Relaxed surfaces of La5Ti3Al3O18 (P-1)

Miller indices refer to the conventional cell with roughly a = 9.4 Å, b = 9.4 Å, c = 9.4 Å, alpha = 80.1°, beta = 119.9°, gamma = 80.7°. A slab's termination, or an adsorbate's site, needn't be the most stable one. Unless it was free, the lattice is the bulk crystal's, which may come from another functional.

A (011) slab (12 Al, 20 La, 72 O and 12 Ti atoms), relaxed in r2SCAN:
116
Lattice="9.3912 0 0 3.1827 10.382 0 0 0 30.7737" pbc="T T F"
O 3.472 3.001 7.55
Ti 2.152 3.403 8.6
O 0.731 2.141 8.939
O 1.682 5.14 8.909
La 5.323 2.465 9.038
O 5.846 4.96 9.126
O 4.502 0.31 9.208
O 11.748 7.732 9.171
Ti 10.245 6.88 9.645
O 7.205 0.646 9.807
Al 8.592 1.741 9.8
La 4.06 6.268 9.986
O 3.176 3.193 10.136
O 8.65 5.79 10.087
La 2.466 0.409 10.231
O 7.734 3.207 10.217
O 9.41 8.437 10.284
O 4.676 8.656 10.315
Ti 7 5.027 10.531
Al 8.705 10.137 10.63
O 9.334 1.228 11.319
O 10.911 6.466 11.333
O 6.284 6.635 11.301
La 11.796 9.156 11.278
O 4.914 1.519 11.404
La 10.159 4.088 11.479
O 5.456 4.047 11.595
O 7.127 9.307 11.561
Al 3.903 3.051 11.955
Al 5.464 8.241 11.96
O 2.392 1.962 12.281
O 3.923 7.12 12.292
O 9.616 10.047 12.338
La 8.537 7.305 12.377
La 7.015 2.171 12.512
O 2.967 4.587 12.545
O 7.953 4.779 12.469
O 4.724 9.852 12.597
Al 2.429 6.362 13.105
Ti 0.816 1.093 13.186
O 9.559 2.956 13.52
O 11.025 8.039 13.459
La 3.931 0.226 13.611
La 5.428 5.445 13.59
O 6.246 7.855 13.608
O 8.551 0.384 13.7
O 10.174 5.536 13.722
O 4.503 2.757 13.754
Ti 10.326 9.639 14.163
Al 8.636 4.46 14.253
O 8.614 8.617 14.484
O 7.031 3.496 14.594
O 6.048 0.841 14.809
O 1.845 1.147 14.778
O 3.179 6.057 14.793
La 2.33 3.608 14.866
O 7.742 6.023 14.854
Ti 6.996 7.759 15.336
Ti 5.578 2.623 15.438
O 4.832 4.359 15.92
La 10.244 6.774 15.907
O 9.395 4.325 15.98
O 10.729 9.235 15.995
O 6.526 9.541 15.965
O 5.543 6.886 16.18
O 3.96 1.765 16.29
Al 3.938 5.922 16.521
Ti 2.248 0.743 16.611
O 8.071 7.625 17.02
O 2.399 4.846 17.052
O 4.023 9.998 17.074
O 6.328 2.527 17.165
La 7.146 4.937 17.184
La 8.643 10.156 17.162
O 1.549 2.343 17.314
O 3.015 7.426 17.254
Ti 11.758 9.289 17.588
Al 10.145 4.02 17.668
O 7.85 0.53 18.177
O 9.607 5.795 18.228
O 4.621 5.603 18.304
La 5.558 8.211 18.262
O 2.958 0.335 18.436
La 4.037 3.077 18.397
O 8.651 3.262 18.482
O 10.182 8.42 18.492
Al 7.11 2.141 18.814
Al 8.671 7.331 18.819
O 5.447 1.075 19.212
O 7.118 6.335 19.178
La 2.415 6.294 19.295
O 1.663 3.916 19.441
O 7.66 8.863 19.37
La 0.777 1.226 19.495
O 6.29 3.747 19.472
O 3.24 9.154 19.455
Al 3.868 0.245 20.143
Ti 5.574 5.355 20.243
O 7.898 1.726 20.459
O 3.164 1.945 20.49
La 10.108 9.973 20.542
O 4.84 7.175 20.557
O 9.397 7.189 20.638
O 3.924 4.592 20.687
La 8.514 4.114 20.788
Al 3.981 8.641 20.974
O 5.369 9.736 20.966
Ti 2.329 3.502 21.128
O 0.826 2.65 21.602
O 6.728 5.422 21.648
O 8.072 10.072 21.566
La 7.251 7.917 21.735
O 11.843 8.241 21.835
O 10.892 5.243 21.865
Ti 10.422 6.979 22.174
O 9.102 7.381 23.223

A (121) slab (18 Al, 30 La, 108 O and 18 Ti atoms), relaxed in r2SCAN:
174
Lattice="10.8589 0 0 -0.0485 16.2729 0 0 0 27.2363" pbc="T T F"
La 9.178 4.005 7.845
O 9.854 6.336 7.803
O 3.837 6.459 7.846
La 1.331 1.363 7.944
O 9.818 1.553 7.865
O 6.889 4.079 7.925
O 1.246 4.222 7.944
La 4.593 4.299 7.932
O 9.355 12.553 7.883
La 9.835 14.822 7.856
O 1.154 15.297 7.878
La 1.507 6.563 8.022
O 3.528 2.151 8.199
O 8.08 15.092 9.349
O 5.428 0.077 9.393
Ti 9.5 6.871 9.507
Ti 9.687 12.033 9.523
O 5.611 13.366 9.493
Al 4.154 6.901 9.635
O 0.181 8.108 9.573
O 2.69 8.108 9.64
O 8.201 8.227 9.644
Ti 4.217 1.351 9.725
O 2.692 13.585 9.693
Al 1.474 14.973 9.709
O 2.511 0.328 9.808
Al 9.698 1.557 9.762
O 5.338 2.916 9.849
O 8.43 2.859 9.761
Al 6.893 3.977 9.803
Al 1.27 4.176 9.803
O 5.479 8.173 9.792
O 10.776 13.655 9.776
O 10.664 0.003 9.862
O 0.369 2.616 9.855
O 2.74 5.268 9.893
O 8.245 5.42 9.862
O 5.435 5.485 9.917
Al 1.459 9.466 9.899
Ti 6.762 9.517 9.852
O 0.12 10.766 9.871
O 8.133 10.943 9.912
Ti 3.991 12.35 9.928
Ti 6.39 14.931 9.884
O 2.74 10.842 9.992
O 5.436 10.835 9.999
O 0.043 5.435 10.109
La 6.865 6.761 11.524
O 3.806 1.715 11.618
O 3.977 6.965 11.646
La 1.345 12.385 11.637
O 9.365 12.48 11.636
O 1.264 14.868 11.641
La 9.526 15.001 11.621
O 9.57 1.475 11.664
O 1.573 3.854 11.68
O 6.925 4.102 11.664
La 9.469 4.055 11.695
La 4.178 4.213 11.659
La 1.383 6.802 11.703
O 9.483 7.061 11.705
O 1.371 9.269 11.684
O 6.893 9.383 11.694
La 4.091 9.511 11.673
La 9.522 9.478 11.682
La 6.822 12.133 11.714
O 4.113 12.425 11.713
O 6.858 14.624 11.65
La 1.322 1.271 11.762
O 5.522 5.544 13.334
O 2.713 10.929 13.322
O 0.028 10.977 13.349
O 0.022 5.479 13.369
O 5.519 10.935 13.389
O 0.048 0.028 13.482
O 5.476 0.045 13.531
Ti 4.084 1.285 13.491
O 2.833 5.371 13.518
O 8.259 5.442 13.539
O 8.192 10.842 13.512
Al 1.355 14.938 13.513
O 8.203 16.188 13.531
O 2.704 0.017 13.618
Al 9.488 1.336 13.552
O 10.78 2.762 13.642
Ti 1.357 4.139 13.62
Ti 6.824 4.065 13.561
Al 9.552 6.867 13.629
O 5.477 8.186 13.563
O 10.788 8.288 13.65
Ti 1.402 9.526 13.623
Al 4.066 12.238 13.591
Al 9.496 12.238 13.591
Ti 6.731 14.95 13.558
O 5.347 2.832 13.663
Ti 4.097 6.918 13.69
O 2.705 8.158 13.65
O 8.133 8.176 13.7
Al 6.778 9.538 13.668
O 10.799 13.634 13.669
O 2.659 2.659 13.847
O 8.159 2.724 13.812
O 2.614 13.541 13.792
O 8.105 13.499 13.833
O 5.42 13.547 13.86
La 6.859 6.933 15.419
O 9.556 1.142 15.476
O 4.204 1.238 15.536
La 6.798 1.401 15.478
La 4.003 3.99 15.522
O 1.256 4.101 15.517
La 9.57 4.148 15.486
O 6.608 4.35 15.501
O 9.47 6.728 15.517
O 6.868 9.608 15.54
O 1.274 9.852 15.531
O 9.626 11.996 15.545
O 4.019 12.051 15.468
La 6.787 12.091 15.544
La 1.31 12.344 15.467
La 4.041 14.965 15.508
La 9.469 14.998 15.499
O 1.239 15.093 15.487
O 6.762 15.207 15.497
O 4.375 6.488 15.563
La 9.465 9.475 15.56
La 1.316 1.442 15.657
O 8.137 2.768 17.072
O 2.696 13.641 17.182
O 5.393 13.634 17.189
O 2.746 2.718 17.265
O 10.795 2.783 17.319
O 5.441 2.935 17.288
O 2.842 5.287 17.333
O 7.812 5.587 17.326
O 8.375 8.2 17.319
Ti 1.742 9.545 17.297
Ti 4.142 12.126 17.253
O -0.001 13.533 17.269
O 8.012 13.71 17.31
Ti 1.37 14.959 17.329
Al 6.674 15.01 17.282
O 2.702 0.03 17.389
Al 6.911 4.027 17.378
Al 1.287 4.226 17.378
O 10.61 5.344 17.42
Al 9.341 6.646 17.419
O 5.67 7.875 17.374
O 8.216 10.821 17.405
O 5.491 0.095 17.541
Al 4.027 1.302 17.546
Ti 3.964 6.852 17.456
Al 6.658 9.503 17.473
O 5.441 10.892 17.488
O 10.79 16.249 17.537
O 8 0.095 17.608
Ti 9.54 1.333 17.674
O 2.521 11.11 17.689
Ti 9.304 12.443 17.658
O 2.753 8.127 17.788
O 0.052 9.384 17.832
O 4.653 6.052 18.982
La 6.674 1.64 19.159
La 3.588 3.904 19.249
O 6.935 3.981 19.237
La 6.849 6.84 19.237
O 4.344 1.744 19.335
O 1.292 4.124 19.256
La 9.862 4.198 19.336
O 9.221 6.65 19.316
O 6.978 9.179 19.303
La 9.157 9.654 19.325
O 9.636 11.923 19.298
O 9.186 1.868 19.378

A (01-1) slab (12 Al, 20 La, 72 O and 12 Ti atoms), relaxed in r2SCAN:
116
Lattice="9.3912 0 0 -3.1657 14.0397 0 0 0 26.0565" pbc="T T F"
O -0.091 5.666 7.532
O 4.417 11.76 7.784
La 7.222 5.515 7.919
O 0.712 2.734 7.971
La 0.132 12.314 8.1
O 3.955 8.846 8.248
O 7.904 0.652 8.534
O 3.11 0.579 8.715
O 6.372 7.52 8.694
Ti 8.682 2.268 8.849
O 4.537 4.419 8.845
O 1.727 7.615 8.804
O 1.441 10.67 8.8
Al 2.366 9.215 8.906
O -1.609 11.23 8.882
Ti 4.028 13.037 8.864
Al 0.692 6.271 8.968
La 5.591 10.106 9.146
O 7.342 3.529 9.223
La 2.587 3.08 9.342
La 4.019 6.712 9.47
O 2.289 13.369 9.52
O -0.817 6.42 9.892
O 1.646 5.181 10.045
Ti 3.86 0.404 10.336
O 4.847 2.046 10.336
Al 5.458 3.872 10.38
Ti 7.134 7.52 10.439
O 4.672 12.361 10.437
O -1.631 9.221 10.515
O -0.123 2.179 10.574
O 6.163 5.598 10.614
O 2.947 9.414 10.611
Al -1.053 10.955 10.603
O 0.001 12.51 10.557
O 5.352 8.249 11.03
O 2.407 1.204 11.318
La 2.22 11.574 11.319
La -0.825 4.507 11.392
La 6.995 1.028 11.461
O 3.924 4.284 11.474
O -2.368 11.517 11.677
O 6.425 3.314 11.941
O 3.275 6.879 11.865
O 0.051 10.484 12.132
O 4.674 0.034 12.201
Al 0.77 1.708 12.158
Ti 2.326 5.249 12.188
Ti 3.773 8.745 12.157
Al 5.437 12.279 12.181
O 6.185 14.032 12.239
O 1.433 3.49 12.268
O 7.518 7.19 12.369
O 4.639 10.545 12.401
O 0.658 5.975 12.755
O 3.844 13.058 12.902
La 3.92 2.386 13.047
La 5.471 5.921 12.977
La -0.878 13.023 13.009
La 6.963 9.489 13.079
O 8.59 2.352 13.155
O 2.385 9.435 13.301
O 7.795 4.864 13.655
O 4.916 8.219 13.688
O 6.249 1.377 13.818
O 1.61 11.919 13.788
O 1.535 1.336 13.856
Al 6.997 3.13 13.876
O 2.992 4.925 13.925
Ti -0.73 6.664 13.899
Ti 0.717 10.161 13.869
Al 2.273 13.701 13.898
O 6.009 12.095 14.115
O -0.232 8.53 14.191
O 5.411 3.892 14.379
La 8.604 0.342 14.595
O -0.881 11.125 14.582
O 3.802 0.165 14.739
La 0.822 3.835 14.738
La 3.867 10.902 14.665
O 7.082 7.16 15.026
O 0.096 5.995 15.446
O 6.271 9.811 15.443
O 3.042 2.899 15.5
Al 4.096 4.455 15.454
O 4.673 6.188 15.541
O 3.165 13.23 15.482
O 7.762 3.048 15.62
Ti 5.3 7.889 15.617
Ti 2.349 0.965 15.72
Al -2.415 11.537 15.677
O -1.804 13.363 15.721
O 1.397 10.228 16.012
O 3.86 8.989 16.164
O 0.754 2.04 16.537
La -0.976 8.697 16.587
La 0.455 12.329 16.715
O 5.092 11.88 16.834
La 6.843 5.303 16.91
Al 2.351 9.138 17.089
Ti 8.406 2.372 17.192
O 4.652 4.18 17.175
Al 0.677 6.194 17.15
O -1.494 10.99 17.212
Ti 3.752 13.142 17.207
O 3.098 0.79 17.342
O 1.602 4.739 17.256
O 1.316 7.794 17.253
O 6.063 7.889 17.363
O 7.696 0.717 17.523
O -0.912 6.563 17.809
La 2.911 3.095 17.956
La 5.213 9.894 18.137
O 2.331 12.675 18.086
O 8.017 3.649 18.273
O 3.133 9.743 18.525

A (-211) slab (18 Al, 30 La, 108 O and 18 Ti atoms), relaxed in r2SCAN with the first 80 atoms held:
174
Lattice="12.0968 0 0 4.7845 14.5938 0 0 0 27.2215" pbc="T T F"
O 11.363 10.601 11.637
O 4.2 0.834 11.663
O 0.754 1.796 11.682
La 6.743 1.831 11.728
La 3.017 3.075 11.689
O 8.942 3.243 11.699
O 5.519 3.993 11.741
La 11.457 4.222 11.678
La 7.866 5.422 11.699
O 13.764 5.613 11.695
O 10.384 6.442 11.684
La 4.141 6.71 11.683
La 12.74 7.883 11.695
O 6.497 8.152 11.694
O 3.117 8.981 11.683
La 9.015 9.171 11.679
La 5.425 10.372 11.7
O 7.939 11.351 11.68
La 13.865 11.518 11.69
La 10.138 12.763 11.65
O 16.127 12.798 11.697
O 12.682 13.76 11.715
O 10.817 8.528 13.275
O 5.952 6.087 13.403
O 8.412 7.2 13.362
O 13.28 9.717 13.353
O 10.835 14.506 13.434
Ti 4.181 0.553 13.532
Ti 12.6 1.788 13.539
O 10.859 2.461 13.523
O 13.266 3.683 13.492
O 3.59 4.789 13.454
O 15.59 10.941 13.473
O 8.41 13.347 13.547
O 8.318 1.259 13.596
Al 9.053 2.999 13.59
Al 5.425 4.255 13.611
Al 13.894 5.511 13.632
O 2.533 7.251 13.625
Al 15.049 9.095 13.61
Al 7.818 11.552 13.611
O 5.969 12.036 13.564
Ti 4.206 12.796 13.571
Al 12.683 14.008 13.612
O 9.682 4.827 13.729
O 12.088 6.049 13.699
Ti 10.347 6.722 13.683
Ti 6.669 7.957 13.689
O 7.225 9.757 13.674
Ti 11.429 10.307 13.651
O 9.667 11.068 13.657
O 12.142 12.163 13.749
O 4.899 2.423 13.818
O 7.261 3.721 13.768
O 4.8 8.597 13.788
O 2.439 1.31 13.859
O 14.452 13.387 13.868
O 4.818 14.575 13.946
O 4.353 0.358 15.527
La 10.207 0.626 15.526
La 6.71 1.8 15.538
O 12.563 2.068 15.537
O 9.183 2.897 15.526
La 2.985 3.087 15.522
La 11.491 4.288 15.543
O 5.332 4.517 15.48
O 1.908 5.267 15.523
La 7.834 5.434 15.533
La 4.108 6.679 15.493
O 10.096 6.714 15.54
O 15.05 9.344 15.506
O 11.605 10.306 15.525
La 13.867 11.585 15.532
O 7.696 11.753 15.542
La 10.211 12.732 15.522
La 6.62 13.932 15.542
O 12.518 14.123 15.538
O 6.651 7.676 15.558
La 5.497 10.341 15.571
O 4.272 12.503 15.584
O 10.348 7.17 7.824
O 6.832 8.224 7.817
O 7.532 11.472 7.847
O 4.304 12.406 7.831
O 14.843 9.372 7.869
O 11.663 10.049 7.879
La 9.042 9.224 8.05
La 12.657 8.009 8.095
La 5.392 10.308 8.064
La 13.88 11.409 8.065
La 6.711 13.719 8.167
O 0.066 0.042 9.334
O 2.476 1.127 9.3
O 12.179 6.032 9.55
Ti 10.253 6.5 9.529
O 14.386 13.302 9.49
Ti 6.578 7.817 9.58
O 12.119 12.169 9.59
O 4.784 2.412 9.703
O 9.622 4.769 9.689
O 14.397 7.276 9.71
O 4.79 8.56 9.67
Al 11.432 10.397 9.75
O 9.602 10.809 9.702
Ti 16.243 12.931 9.725
O 8.473 13.391 9.705
O 8.425 1.26 9.839
O 10.928 2.496 9.835
O 7.248 3.608 9.759
Al 2.999 9.057 9.756
O 7.202 9.763 9.805
Al 7.859 11.554 9.8
O 5.992 12.128 9.849
Al 4.191 0.612 9.884
Ti 12.641 1.832 9.87
Al 9.103 2.969 9.925
O 1.284 3.639 9.933
Ti 5.472 4.108 9.862
Al 1.823 5.439 9.926
O 8.503 7.396 9.912
O 15.646 10.915 9.887
Ti 12.656 14.095 9.937
O 6.017 0.026 9.99
O 3.606 4.895 10.015
O 6.049 6.036 9.995
O 10.98 8.514 9.989
O 13.293 9.748 9.965
O 4.801 2.474 17.226
O 7.245 3.615 17.207
O 4.834 8.484 17.231
O 16.752 14.59 17.233
O 2.347 1.114 17.31
Al 9.028 3.071 17.296
O 9.567 4.871 17.288
Al 13.844 5.541 17.296
Al 6.659 7.898 17.338
Ti 2.979 9.009 17.285
O 12.086 12.189 17.334
O 14.439 13.356 17.256
Ti 5.379 4.401 17.36
O 12.019 6.014 17.387
Ti 10.306 6.678 17.352
O 2.426 7.25 17.382
O 9.643 10.976 17.373
Al 7.776 11.55 17.421
O 8.433 13.341 17.416
O 8.551 1.234 17.511
O 1.229 3.741 17.532
O 3.602 4.902 17.462
O 6.066 6.098 17.519
O 7.162 9.712 17.517
Ti 11.489 10.173 17.497
O 6.033 12.295 17.52
Al 4.203 12.707 17.472
Al 12.636 14.046 17.466
Ti 4.273 0.693 17.641
O 15.613 10.934 17.631
O 10.845 14.543 17.552
Ti 12.695 2.01 17.692
O 10.768 2.478 17.672
O 13.345 9.802 17.732
O 8.375 7.382 17.922
O 10.784 8.468 17.888
La 10.291 0.501 19.126
La 8.924 9.384 19.055
La 13.852 11.695 19.156
La 10.243 12.796 19.157
La 6.594 13.88 19.172
O 16.069 13.055 19.342
O 4.018 0.286 19.404
O 0.503 1.34 19.397
O 11.331 10.698 19.391
O 8.104 11.632 19.374
O 12.889 13.732 19.353

A (1-10) slab (12 Al, 20 La, 72 O and 12 Ti atoms), relaxed in r2SCAN:
116
Lattice="9.4117 0 0 3.0618 13.9839 0 0 0 27.4932" pbc="T T F"
O 3.515 7.852 8.082
La 3.158 5.649 8.809
La 11.075 8.985 8.78
O 4.679 12.359 8.818
O 7.826 5.622 9.013
O 11.592 13.79 8.995
O 7.171 3.076 9.394
O 10.543 6.684 9.371
O 2.076 3.499 9.467
O 5.371 6.571 9.523
O 8.303 9.931 9.537
Al 6.332 4.874 9.644
Al 4.476 8.284 9.586
O 3.743 10.029 9.57
Ti 3.101 12.232 9.552
Ti 7.671 1.258 9.721
O 10.831 11.093 9.937
O 4.677 4.148 10.055
La 9.323 4.3 10.211
La 7.815 7.631 10.267
La 6.116 11.181 10.255
O 6.236 0.72 10.595
O 3.194 7.72 10.728
O 5.74 8.842 10.785
Ti 9.292 10.662 10.946
O 8.79 1.85 11.027
Ti 3.102 3.313 10.959
O 10.157 8.719 11.074
O 8.325 12.252 11.065
Al 10.938 6.983 11.225
O 3.953 1.675 11.263
O 2.439 5.314 11.331
O 3.623 12.205 11.303
Al 4.763 0.002 11.413
O 6.814 5.063 11.383
O 9.279 6.221 11.748
O 6.147 13.225 11.804
La 6.191 2.782 12.09
La 4.727 6.289 12.1
La 2.979 9.88 12.065
O 1.659 2.875 12.236
O 7.836 9.851 12.22
O 7.038 7.37 12.691
O 5.38 10.778 12.74
Ti 9.36 2.035 12.837
O 4.14 3.843 12.788
O 10.272 10.808 12.84
Ti 4.693 12.643 12.837
O 8.618 3.871 12.857
Al 7.804 5.648 12.891
Al 6.242 9.058 12.893
O 1.965 7.376 13.037
O 5.245 0.248 13.124
O 0.907 0.402 13.135
O 4.532 8.408 13.41
O 7.722 1.423 13.573
La 1.548 4.868 13.701
La 9.253 8.48 13.708
La 3.129 1.436 13.792
La 7.897 11.809 13.786
O 6.366 4.882 13.921
O 3.207 11.881 14.084
O 3.77 5.903 14.358
O 8.844 6.056 14.369
O 5.774 12.913 14.456
Al 6.285 0.657 14.602
O 5.471 2.433 14.636
Al 10.908 11.23 14.6
O 9.949 2.462 14.705
Ti 4.729 4.269 14.656
Ti 3.046 7.645 14.656
O 6.879 9.48 14.653
O 2.359 9.511 14.753
O 10.113 12.919 14.803
O 3.018 3.43 15.257
O 9.314 10.438 15.273
La 9.361 0.016 15.394
La 7.897 3.523 15.403
La 4.76 10.409 15.428
O 4.81 0.084 15.746
O 1.592 7.064 15.689
O 7.274 1.241 16.11
Al 9.326 6.303 16.08
O 2.238 0.991 16.162
O 10.136 4.63 16.23
O 4.116 8.084 16.19
Al 6.213 13.306 16.269
O 8.825 8.037 16.428
O 6.994 11.569 16.419
Ti 1.575 2.992 16.534
O 5.299 4.454 16.467
Ti 7.858 9.626 16.548
O 11.41 11.446 16.708
O 4.545 12.569 16.766
O 7.852 5.585 16.899
La 11.035 9.107 17.238
La 9.336 12.657 17.226
La 4.766 2.004 17.282
O 9.412 2.157 17.438
O 6.32 9.195 17.557
Al 7.757 1.43 17.849
Ti 6.418 5.047 17.773
Ti 4.637 8.057 17.942
O 3.995 10.259 17.923
Al 3.263 12.005 17.907
O 2.601 2.806 18.027
O 8.847 10.358 17.957
O 11.779 13.718 17.971
O 6.917 3.229 18.099
O 6.607 13.604 18.122
O 6.263 0.683 18.481
O 5.558 6.498 18.498
La 1.519 0.656 18.685
O 3.06 7.93 18.675
La 6.075 11.303 18.713
O 4.223 12.437 19.411
